Relaxed crystal structures

Sr2In2O5 (Ima2), relaxed in HSEsol:
{"group": "Ima2", "cell": {"a": 15.651, "b": 6.014, "c": 5.783}, "sites": [["Sr", "8c", 0.1067, 0.0262, 0], ["In", "4a", 0, 0, 0.4856], ["In", "4b", 0.25, 0.5641, 0.0273], ["O", "4b", 0.25, 0.6183, 0.3842], ["O", "8c", 0.0164, 0.7439, 0.2397], ["O", "8c", 0.1386, 0.0788, 0.4413]]}

Sc3BO6 (Cmc21), relaxed in r2SCAN:
{"group": "Cmc2_1", "cell": {"a": 8.159, "b": 10.212, "c": 4.84}, "sites": [["Sc", "4a", 0, 0.1021, 0], ["Sc", "8b", 0.1903, 0.3933, 0.0569], ["B", "4a", 0, 0.3044, 0.6066], ["O", "4a", 0, 0.2942, 0.3001], ["O", "4a", 0, 0.4411, 0.72], ["O", "8b", 0.1447, 0.24, 0.742], ["O", "8b", 0.1617, 0.0198, 0.281]]}

Sc3BO6 (Cm), relaxed in r2SCAN:
{"group": "Cm", "cell": {"a": 12.937, "b": 3.238, "c": 5.374, "beta": 95.77}, "sites": [["Sc", "2a", 0, 0, 0], ["Sc", "2a", 0.5288, 0, 0.514], ["Sc", "2a", 0.2647, 0, 0.7761], ["B", "2a", 0.8164, 0, 0.3001], ["O", "2a", 0.9241, 0, 0.3425], ["O", "2a", 0.4217, 0, 0.7891], ["O", "2a", 0.5681, 0, 0.1731], ["O", "2a", 0.0992, 0, 0.7065], ["O", "2a", 0.7767, 0, 0.049], ["O", "2a", 0.7599, 0, 0.5049]]}

In3O3(BO3) (Cm), relaxed in r2SCAN:
{"group": "Cm", "cell": {"a": 13.266, "b": 3.342, "c": 5.486, "beta": 96.3}, "sites": [["In", "2a", 0, 0, 0], ["In", "2a", 0.5201, 0, 0.5104], ["In", "2a", 0.2596, 0, 0.7607], ["B", "2a", 0.8095, 0, 0.2832], ["O", "2a", 0.9153, 0, 0.3267], ["O", "2a", 0.4207, 0, 0.7909], ["O", "2a", 0.5696, 0, 0.176], ["O", "2a", 0.0978, 0, 0.7002], ["O", "2a", 0.7694, 0, 0.0373], ["O", "2a", 0.7563, 0, 0.4867]]}
